Relaxed structures: F-43m CdTe(100) on Amm2 BaTiO3(100)

4 cells of CdTe(100) on 5 of BaTiO3(100), with [01-1] along [031]; the film is strained by −2.6% and −2.9% in the plane and +4.0% along its normal. The learned potential PET-MAD placed the film on the substrate, for up to three pairs of terminations. DFT then relaxed up to 6 Å on each side of the interface, with the rest of the substrate held and the rest of the film rigid, and the same atoms of each slab alone.

The interface (25 Ba, 28 Cd, 75 O, 28 Te and 25 Ti atoms), relaxed in r2SCAN+rVV10:
181
Lattice="-8.0162 4.0134 0 -4.0345 -8.0268 0 0 0 56" pbc="T T F"
O -5.98 -5.962 7.432
O -9.983 -1.949 7.432
O -5.97 -1.949 7.432
O -1.956 -1.949 7.432
O -5.959 2.065 7.432
Ba -8.033 -4.016 7.48
Ba -4.02 -4.016 7.48
Ba -8.022 -0.002 7.48
Ba -4.009 -0.002 7.48
Ba -8.012 4.011 7.48
Ti -6.064 -6.054 9.325
O -7.977 -5.98 9.339
O -3.964 -5.98 9.339
O -10.003 -3.945 9.339
O -5.99 -3.945 9.339
Ti -10.067 -2.04 9.325
O -7.966 -1.967 9.339
Ti -6.053 -2.04 9.325
O -3.953 -1.967 9.339
Ti -2.04 -2.04 9.325
O -9.992 0.068 9.339
O -5.979 0.068 9.339
O -1.966 0.068 9.339
O -7.956 2.046 9.339
Ti -6.043 1.973 9.325
O -5.981 -5.965 11.367
Ba -12.045 -4.01 11.376
Ba -8.031 -4.01 11.376
Ba -4.018 -4.01 11.376
O -9.984 -1.951 11.367
O -5.971 -1.951 11.367
O -1.958 -1.951 11.367
Ba -8.021 0.003 11.376
Ba -4.007 0.003 11.376
O -5.96 2.062 11.367
Ti -6.077 -6.061 13.337
O -7.961 -5.971 13.337
O -3.948 -5.971 13.337
O -9.995 -3.932 13.337
O -5.982 -3.932 13.337
Ti -10.08 -2.048 13.337
O -7.951 -1.958 13.337
Ti -6.067 -2.048 13.337
O -3.937 -1.958 13.337
Ti -2.054 -2.048 13.337
O -9.985 0.081 13.337
O -5.971 0.081 13.337
O -1.958 0.081 13.337
Ti -6.056 1.965 13.337
O -7.94 2.055 13.337
O -5.981 -5.965 15.323
Ba -12.045 -4.008 15.323
Ba -8.032 -4.008 15.323
Ba -4.019 -4.008 15.323
O -9.984 -1.952 15.323
O -5.97 -1.952 15.323
O -1.957 -1.952 15.323
Ba -8.022 0.005 15.323
Ba -4.008 0.005 15.323
O -5.96 2.062 15.323
Ti -6.077 -6.061 17.309
O -7.961 -5.971 17.309
O -3.948 -5.971 17.309
O -9.995 -3.932 17.309
O -5.982 -3.932 17.309
Ti -10.08 -2.048 17.309
O -7.951 -1.958 17.309
Ti -6.067 -2.048 17.309
O -3.937 -1.958 17.309
Ti -2.054 -2.048 17.309
O -9.985 0.081 17.309
O -5.971 0.081 17.309
O -1.958 0.081 17.309
Ti -6.056 1.965 17.309
O -7.94 2.055 17.309
O -5.981 -5.965 19.295
Ba -12.045 -4.008 19.295
Ba -8.032 -4.008 19.295
Ba -4.019 -4.008 19.295
O -9.984 -1.952 19.295
O -5.97 -1.952 19.295
O -1.957 -1.952 19.295
Ba -8.022 0.005 19.295
Ba -4.008 0.005 19.295
O -5.96 2.062 19.295
Ti -6.076 -2.069 21.245
Ti -2.072 -2.061 21.248
Ti -6.087 -6.081 21.294
O -7.943 -5.964 21.28
O -3.924 -5.97 21.284
O -9.981 -3.915 21.292
O -5.967 -3.918 21.277
Ti -10.081 -2.057 21.28
O -7.934 -1.957 21.273
O -3.931 -1.955 21.273
O -9.978 0.092 21.263
O -5.976 0.093 21.277
O -1.957 0.089 21.286
Ti -6.079 1.964 21.279
O -7.931 2.073 21.276
O -1.942 -1.974 23.229
Ba -4.012 -7.979 23.335
O -5.958 -5.953 23.28
Ba -3.999 -4.067 23.326
Ba -8.009 -4.022 23.303
O -5.975 -1.969 23.267
O -9.957 -1.905 23.296
Ba -8.027 0.021 23.294
Ba -4.058 0.026 23.27
O -5.954 2.063 23.261
Ti -6.037 -2.083 25.131
Ti -2.132 -1.96 25.083
O -3.946 -1.94 25.071
O -1.974 0.056 25.136
O -7.979 -5.995 25.206
O -9.934 -3.894 25.171
Ti -9.959 -2.127 25.248
O -7.87 -1.92 25.208
Ti -6.099 1.98 25.217
O -7.915 2.112 25.194
Ti -6.227 -6.162 25.257
O -5.926 -3.915 25.307
O -6.043 0.119 25.333
O -3.771 -5.861 25.409
O -9.853 0.268 25.414
Cd -7.927 0.304 26.98
Cd -4.305 -4.482 27.105
Te -6.082 -6.459 28.125
Te -6.439 2.457 28.09
Te -4.128 -2.087 28.334
Te -9.129 -1.763 28.28
Cd -0.285 -0.046 29.613
Cd -6.564 -2.085 29.776
Cd -4.324 1.881 29.831
Cd -2.575 -3.929 29.979
Te -3.499 -6.086 31.534
Te -7.486 -4.066 31.527
Te -1.367 -1.914 31.5
Te -5.486 -0.063 31.521
Cd -5.457 -5.018 33.211
Cd -9.466 -3.012 33.211
Cd -3.44 -1.005 33.211
Cd -7.448 1.002 33.211
Te -4.449 -3.012 34.908
Te -8.457 -1.005 34.908
Te -2.432 1.002 34.908
Te -6.44 3.008 34.908
Cd -2.445 -4.015 36.604
Cd -6.453 -2.008 36.604
Cd -0.427 -0.002 36.604
Cd -4.436 2.005 36.604
Te -3.453 -6.022 38.3
Te -7.461 -4.015 38.3
Te -1.436 -2.008 38.3
Te -5.444 -0.002 38.3
Cd -5.457 -5.018 39.997
Cd -9.466 -3.012 39.997
Cd -3.44 -1.005 39.997
Cd -7.448 1.002 39.997
Te -4.449 -3.012 41.693
Te -8.457 -1.005 41.693
Te -2.432 1.002 41.693
Te -6.44 3.008 41.693
Cd -2.445 -4.015 43.389
Cd -6.453 -2.008 43.389
Cd -0.427 -0.002 43.389
Cd -4.436 2.005 43.389
Te -3.462 -6.034 45.075
Te -7.457 -4 45.075
Te -1.431 -1.994 45.075
Te -5.453 -0.014 45.075
Cd -5.456 -5.014 46.785
Cd -9.467 -3.011 46.785
Cd -3.442 -1.004 46.785
Cd -7.446 1.006 46.785
Te -4.117 -3.176 48.524
Te -8.8 -0.831 48.515
Te -2.775 1.176 48.515
Te -6.108 2.844 48.524
Cd -6.462 -2.007 48.587
Cd -0.436 -0.001 48.587

The strained slab of F-43m CdTe(100) alone (28 Cd and 28 Te atoms), relaxed in r2SCAN+rVV10:
56
Lattice="-8.0162 4.0134 0 -4.0345 -8.0268 0 0 0 33.6" pbc="T T F"
Cd -5.414 -5.026 6.494
Cd -7.405 0.994 6.494
Te -10.255 -4.676 6.577
Te -4.23 -2.67 6.578
Te -8.589 -1.362 6.575
Te -2.563 0.644 6.577
Cd -2.402 -4.026 8.311
Cd -6.411 -2.019 8.312
Cd -0.385 -0.012 8.312
Cd -4.393 1.995 8.312
Te -3.427 -6.024 10.02
Te -7.401 -4.034 10.021
Te -1.376 -2.028 10.02
Te -5.418 -0.004 10.02
Cd -5.414 -5.029 11.711
Cd -9.423 -3.023 11.711
Cd -3.397 -1.016 11.711
Cd -7.405 0.991 11.711
Te -4.406 -3.023 13.407
Te -8.414 -1.016 13.407
Te -2.389 0.991 13.407
Te -6.397 2.997 13.407
Cd -2.402 -4.026 15.104
Cd -6.41 -2.019 15.104
Cd -0.384 -0.013 15.104
Cd -4.393 1.994 15.104
Te -3.41 -6.033 16.8
Te -7.418 -4.026 16.8
Te -1.393 -2.019 16.8
Te -5.401 -0.013 16.8
Cd -5.414 -5.029 18.496
Cd -9.423 -3.023 18.496
Cd -3.397 -1.016 18.496
Cd -7.405 0.991 18.496
Te -4.406 -3.023 20.192
Te -8.414 -1.016 20.192
Te -2.389 0.991 20.192
Te -6.397 2.997 20.192
Cd -2.402 -4.026 21.889
Cd -6.41 -2.019 21.889
Cd -0.384 -0.013 21.889
Cd -4.393 1.994 21.889
Te -3.419 -6.045 23.574
Te -7.414 -4.011 23.575
Te -1.388 -2.005 23.575
Te -5.41 -0.025 23.574
Cd -5.413 -5.025 25.284
Cd -9.424 -3.022 25.285
Cd -3.399 -1.015 25.285
Cd -7.403 0.995 25.284
Te -4.074 -3.187 27.024
Te -8.757 -0.842 27.015
Te -2.732 1.165 27.015
Te -6.065 2.833 27.024
Cd -6.419 -2.018 27.087
Cd -0.393 -0.012 27.087

The interface (25 Ba, 28 Cd, 75 O, 28 Te and 25 Ti atoms), relaxed in r2SCAN+rVV10:
181
Lattice="-8.0162 4.0134 0 -4.0345 -8.0268 0 0 0 56" pbc="T T F"
O -7.891 -5.929 7.236
O -3.878 -5.929 7.236
O -9.95 -3.867 7.237
O -5.936 -3.867 7.237
O -7.881 -1.916 7.236
O -3.867 -1.916 7.236
O -9.939 0.146 7.237
O -5.926 0.146 7.237
O -1.912 0.146 7.237
O -7.87 2.098 7.236
Ti -6.092 -6.077 7.356
Ti -10.095 -2.063 7.356
Ti -6.081 -2.063 7.356
Ti -2.068 -2.063 7.356
Ti -6.071 1.95 7.356
O -5.973 -5.959 9.235
Ba -12.042 -4.007 9.153
Ba -8.029 -4.007 9.153
Ba -4.016 -4.007 9.153
O -9.976 -1.945 9.235
O -5.963 -1.945 9.235
O -1.949 -1.945 9.235
Ba -8.018 0.006 9.153
Ba -4.005 0.006 9.153
O -5.952 2.068 9.235
Ti -6.096 -6.079 11.238
O -7.94 -5.962 11.222
O -3.927 -5.962 11.222
O -9.984 -3.913 11.222
O -5.971 -3.913 11.222
Ti -10.099 -2.066 11.238
Ti -6.086 -2.066 11.238
Ti -2.073 -2.066 11.238
O -7.93 -1.949 11.222
O -3.916 -1.949 11.222
O -9.974 0.1 11.222
O -5.96 0.1 11.222
O -1.947 0.1 11.222
Ti -6.075 1.947 11.238
O -7.919 2.064 11.222
O -5.981 -5.965 13.203
Ba -12.045 -4.008 13.203
Ba -8.032 -4.008 13.203
Ba -4.019 -4.008 13.203
O -9.984 -1.952 13.203
O -5.97 -1.952 13.203
O -1.957 -1.952 13.203
Ba -8.022 0.005 13.203
Ba -4.008 0.005 13.203
O -5.96 2.062 13.203
Ti -6.077 -6.061 15.189
O -7.961 -5.971 15.189
O -3.948 -5.971 15.189
O -9.995 -3.932 15.189
O -5.982 -3.932 15.189
Ti -10.08 -2.048 15.189
O -7.951 -1.958 15.189
Ti -6.067 -2.048 15.189
O -3.937 -1.958 15.189
Ti -2.054 -2.048 15.189
O -9.985 0.081 15.189
O -5.971 0.081 15.189
O -1.958 0.081 15.189
Ti -6.056 1.965 15.189
O -7.94 2.055 15.189
O -5.981 -5.965 17.174
Ba -12.045 -4.008 17.174
Ba -8.032 -4.008 17.174
Ba -4.019 -4.008 17.174
O -9.984 -1.952 17.174
O -5.97 -1.952 17.174
O -1.957 -1.952 17.174
Ba -8.022 0.005 17.174
Ba -4.008 0.005 17.174
O -5.96 2.062 17.174
Ti -6.077 -6.061 19.16
O -7.961 -5.971 19.16
O -3.948 -5.971 19.16
O -9.995 -3.932 19.16
O -5.982 -3.932 19.16
Ti -10.08 -2.048 19.16
O -7.951 -1.958 19.16
Ti -6.067 -2.048 19.16
O -3.937 -1.958 19.16
Ti -2.054 -2.048 19.16
O -9.985 0.081 19.16
O -5.971 0.081 19.16
O -1.958 0.081 19.16
Ti -6.056 1.965 19.16
O -7.94 2.055 19.16
O -5.958 -5.977 21.102
Ba -12.044 -4.007 21.138
Ba -8.014 -4.015 21.129
Ba -4.04 -4.002 21.142
O -5.968 -1.947 21.105
Ba -7.998 0.009 21.137
Ba -4.021 0.016 21.131
O -5.974 2.084 21.103
O -1.969 -1.974 21.19
O -9.989 -1.943 21.185
O -7.977 -5.981 23.105
O -5.994 -3.938 23.113
Ti -10.05 -2.041 23.126
Ti -2.04 -2.017 23.13
O -5.985 0.071 23.109
Ti -6.073 -6.061 23.168
O -3.925 -5.981 23.168
O -9.984 -3.913 23.176
O -7.995 -1.959 23.172
Ti -6.07 -2.035 23.191
O -3.926 -1.955 23.186
O -1.966 0.039 23.171
O -9.984 0.087 23.226
Ti -6.038 1.975 23.172
O -7.975 2.069 23.173
O -5.993 -5.929 24.979
O -5.987 -1.939 25.017
O -5.922 2.044 24.994
Ba -7.983 -4.07 25.089
Ba -12.035 -3.995 25.094
Ba -4.044 -4.008 25.066
Ba -7.99 0.041 25.059
Ba -4.059 0.029 25.097
O -9.999 -1.966 25.268
O -1.959 -1.93 25.283
Cd -9.785 -2.151 27.443
Cd -2.195 -1.715 27.478
Te -6.047 -6.963 28.198
Te -10.181 -4.749 28.296
Te -4.553 -2.959 28.417
Te -8.344 -0.089 28.549
Cd -8.018 -5.757 29.913
Cd -4.163 -7.843 30.082
Cd -6.294 -1.521 30.12
Cd -2.578 -3.649 30.301
Te -7.274 -3.657 31.712
Te -3.334 -5.812 31.835
Te -1.284 -1.692 31.831
Te -5.202 0.457 31.755
Cd -5.28 -4.674 33.477
Cd -9.288 -2.667 33.477
Cd -3.262 -0.66 33.477
Cd -7.27 1.346 33.477
Te -6.288 -6.681 35.174
Te -10.296 -4.674 35.174
Te -4.271 -2.667 35.174
Te -8.279 -0.661 35.174
Cd -4.284 -7.684 36.87
Cd -8.292 -5.677 36.87
Cd -2.267 -3.671 36.87
Cd -6.275 -1.664 36.87
Te -3.275 -5.677 38.566
Te -7.284 -3.671 38.566
Te -1.258 -1.664 38.566
Te -5.266 0.343 38.566
Cd -5.28 -4.674 40.262
Cd -9.288 -2.667 40.262
Cd -3.262 -0.66 40.262
Cd -7.27 1.346 40.262
Te -6.288 -6.681 41.959
Te -10.296 -4.674 41.959
Te -4.271 -2.667 41.959
Te -8.279 -0.661 41.959
Cd -4.284 -7.684 43.655
Cd -8.292 -5.677 43.655
Cd -2.267 -3.671 43.655
Cd -6.275 -1.664 43.655
Te -3.271 -5.662 45.341
Te -7.292 -3.683 45.341
Te -1.267 -1.676 45.341
Te -5.262 0.358 45.341
Cd -5.281 -4.673 47.051
Cd -9.286 -2.663 47.051
Cd -3.26 -0.656 47.051
Cd -7.272 1.347 47.051
Te -5.957 -6.845 48.79
Te -10.639 -4.5 48.781
Te -4.614 -2.493 48.781
Te -7.947 -0.825 48.79
Cd -8.301 -5.676 48.853
Cd -2.276 -3.67 48.853

The interface (25 Ba, 28 Cd, 75 O, 28 Te and 25 Ti atoms), relaxed in r2SCAN+rVV10:
181
Lattice="-8.0162 4.0134 0 -4.0345 -8.0268 0 0 0 60.48" pbc="T T F"
O -7.891 -5.929 7.667
O -3.878 -5.929 7.667
O -9.95 -3.867 7.668
O -5.936 -3.867 7.668
O -7.881 -1.916 7.667
O -3.867 -1.916 7.667
O -9.939 0.146 7.668
O -5.926 0.146 7.668
O -1.912 0.146 7.668
O -7.87 2.098 7.667
Ti -6.092 -6.077 7.788
Ti -10.095 -2.063 7.788
Ti -6.081 -2.063 7.788
Ti -2.068 -2.063 7.788
Ti -6.071 1.95 7.788
Ba -12.042 -4.007 9.585
Ba -8.029 -4.007 9.585
Ba -4.016 -4.007 9.585
Ba -8.018 0.006 9.585
Ba -4.005 0.006 9.585
O -5.973 -5.959 9.667
O -9.976 -1.945 9.667
O -5.963 -1.945 9.667
O -1.949 -1.945 9.667
O -5.952 2.068 9.667
Ti -6.096 -6.079 11.67
O -7.94 -5.962 11.653
O -3.927 -5.962 11.653
O -9.984 -3.913 11.654
O -5.971 -3.913 11.654
Ti -10.099 -2.066 11.67
Ti -6.086 -2.066 11.67
Ti -2.073 -2.066 11.67
O -7.93 -1.949 11.653
O -3.916 -1.949 11.653
O -9.974 0.1 11.654
O -5.96 0.1 11.654
O -1.947 0.1 11.654
Ti -6.075 1.947 11.67
O -7.919 2.064 11.653
O -5.981 -5.965 13.634
Ba -12.045 -4.008 13.634
Ba -8.032 -4.008 13.634
Ba -4.019 -4.008 13.634
O -9.984 -1.952 13.634
O -5.97 -1.952 13.634
O -1.957 -1.952 13.634
Ba -8.022 0.005 13.634
Ba -4.008 0.005 13.634
O -5.96 2.062 13.634
Ti -6.077 -6.061 15.62
O -7.961 -5.971 15.62
O -3.948 -5.971 15.62
O -9.995 -3.932 15.62
O -5.982 -3.932 15.62
Ti -10.08 -2.048 15.62
O -7.951 -1.958 15.62
Ti -6.067 -2.048 15.62
O -3.937 -1.958 15.62
Ti -2.054 -2.048 15.62
O -9.985 0.081 15.62
O -5.971 0.081 15.62
O -1.958 0.081 15.62
Ti -6.056 1.965 15.62
O -7.94 2.055 15.62
O -5.981 -5.965 17.606
Ba -12.045 -4.008 17.606
Ba -8.032 -4.008 17.606
Ba -4.019 -4.008 17.606
O -9.984 -1.952 17.606
O -5.97 -1.952 17.606
O -1.957 -1.952 17.606
Ba -8.022 0.005 17.606
Ba -4.008 0.005 17.606
O -5.96 2.062 17.606
Ti -6.077 -6.061 19.592
O -7.961 -5.971 19.592
O -3.948 -5.971 19.592
O -9.995 -3.932 19.592
O -5.982 -3.932 19.592
Ti -10.08 -2.048 19.592
O -7.951 -1.958 19.592
Ti -6.067 -2.048 19.592
O -3.937 -1.958 19.592
Ti -2.054 -2.048 19.592
O -9.985 0.081 19.592
O -5.971 0.081 19.592
O -1.958 0.081 19.592
Ti -6.056 1.965 19.592
O -7.94 2.055 19.592
O -5.984 -5.985 21.557
Ba -12.023 -3.987 21.563
Ba -8.027 -4.01 21.562
Ba -4.038 -4.028 21.562
O -5.952 -1.952 21.556
O -1.968 -1.96 21.618
O -9.985 -1.937 21.554
Ba -8 -0.014 21.561
Ba -4.023 0.03 21.565
O -5.976 2.06 21.555
Ti -2.024 -2.022 23.498
Ti -6.06 -6.053 23.63
O -7.981 -5.988 23.591
O -3.962 -5.986 23.577
O -5.987 -3.953 23.577
O -10.001 -3.948 23.575
O -1.968 -3.91 23.631
Ti -10.064 -2.05 23.621
O -7.96 -1.961 23.573
Ti -6.054 -2.034 23.62
O -3.918 -1.955 23.632
O -1.958 0.036 23.631
O -5.981 0.066 23.581
Ti -6.038 1.978 23.622
O -7.992 2.055 23.625
O -5.97 -5.973 25.482
Ba -12.028 -4.009 25.529
Ba -8.02 -3.999 25.493
Ba -4.028 -4.027 25.477
O -9.977 -1.962 25.476
O -5.976 -1.952 25.483
Ba -8.003 -0.018 25.495
Ba -4.02 0.022 25.528
O -5.985 2.062 25.468
O -1.947 -1.913 25.72
Te -2.112 -2.317 27.865
Te -8.794 -5.625 28.578
Cd -3.66 -2.288 30.3
Cd -9.213 0.392 30.279
Cd -6.975 -5.783 30.578
Cd -10.047 -4.376 30.636
Te -5.406 -3.948 31.93
Te -9.435 -2.002 31.92
Te -3.434 -0.067 32.073
Te -7.504 1.827 32.09
Cd -3.471 -5.107 33.672
Cd -7.463 -3.059 33.685
Cd -1.432 -1.062 33.742
Cd -5.444 0.91 33.742
Te -4.467 -7.095 35.398
Te -8.475 -5.089 35.398
Te -2.45 -3.082 35.398
Te -6.458 -1.075 35.398
Cd -6.471 -6.092 37.094
Cd -10.48 -4.085 37.094
Cd -4.454 -2.079 37.094
Cd -8.462 -0.072 37.094
Te -5.463 -4.085 38.79
Te -9.471 -2.079 38.79
Te -3.446 -0.072 38.79
Te -7.454 1.935 38.79
Cd -3.459 -5.089 40.486
Cd -7.467 -3.082 40.486
Cd -1.441 -1.075 40.486
Cd -5.449 0.931 40.486
Te -4.467 -7.095 42.183
Te -8.475 -5.089 42.183
Te -2.45 -3.082 42.183
Te -6.458 -1.075 42.183
Cd -6.471 -6.092 43.879
Cd -10.48 -4.085 43.879
Cd -4.454 -2.079 43.879
Cd -8.462 -0.072 43.879
Te -5.463 -4.085 45.575
Te -9.471 -2.079 45.575
Te -3.446 -0.072 45.575
Te -7.454 1.935 45.575
Cd -3.474 -5.071 47.267
Cd -7.445 -3.095 47.269
Cd -1.419 -1.088 47.269
Cd -5.465 0.949 47.267
Te -4.469 -7.091 48.969
Te -8.481 -5.083 48.98
Te -2.456 -3.077 48.98
Te -6.46 -1.071 48.969
Cd -6.724 -6.601 50.583
Cd -10.238 -3.58 50.584
Cd -4.212 -1.573 50.584
Cd -8.714 -0.581 50.583
Te -9.482 -2.08 52.669
Te -3.456 -0.074 52.669

The strained slab of F-43m CdTe(100) alone (28 Cd and 28 Te atoms), relaxed in r2SCAN+rVV10:
56
Lattice="-8.0162 4.0134 0 -4.0345 -8.0268 0 0 0 38.4" pbc="T T F"
Te -8.473 -5.316 7.026
Te -2.379 -3.182 7.023
Cd -6.915 -5.936 9.107
Cd -9.921 -4.468 9.106
Cd -3.873 -2.422 9.104
Cd -8.91 0.067 9.109
Te -5.398 -4.187 10.707
Te -9.414 -2.205 10.709
Te -3.38 -0.175 10.726
Te -7.403 1.814 10.729
Cd -3.414 -5.231 12.418
Cd -7.403 -3.19 12.421
Cd -1.382 -1.182 12.428
Cd -5.405 0.79 12.425
Te -4.415 -7.219 14.109
Te -8.423 -5.212 14.109
Te -2.398 -3.205 14.109
Te -6.406 -1.199 14.109
Cd -6.419 -6.215 15.805
Cd -10.427 -4.209 15.805
Cd -4.402 -2.202 15.805
Cd -8.41 -0.195 15.805
Te -5.41 -4.209 17.501
Te -9.418 -2.202 17.501
Te -3.393 -0.195 17.501
Te -7.401 1.811 17.501
Cd -3.406 -5.212 19.198
Cd -7.414 -3.205 19.198
Cd -1.389 -1.199 19.198
Cd -5.397 0.808 19.198
Te -4.415 -7.219 20.894
Te -8.423 -5.212 20.894
Te -2.398 -3.205 20.894
Te -6.406 -1.199 20.894
Cd -6.419 -6.215 22.59
Cd -10.427 -4.209 22.59
Cd -4.402 -2.202 22.59
Cd -8.41 -0.195 22.59
Te -5.41 -4.209 24.287
Te -9.418 -2.202 24.287
Te -3.393 -0.195 24.287
Te -7.401 1.811 24.287
Cd -3.421 -5.194 25.979
Cd -7.392 -3.219 25.98
Cd -1.367 -1.212 25.98
Cd -5.412 0.826 25.979
Te -4.417 -7.215 27.68
Te -8.429 -5.207 27.691
Te -2.403 -3.2 27.691
Te -6.407 -1.195 27.68
Cd -10.185 -3.703 29.296
Cd -4.16 -1.696 29.296
Cd -8.662 -0.704 29.294
Cd -2.636 1.302 29.294
Te -9.429 -2.204 31.38
Te -3.404 -0.197 31.38
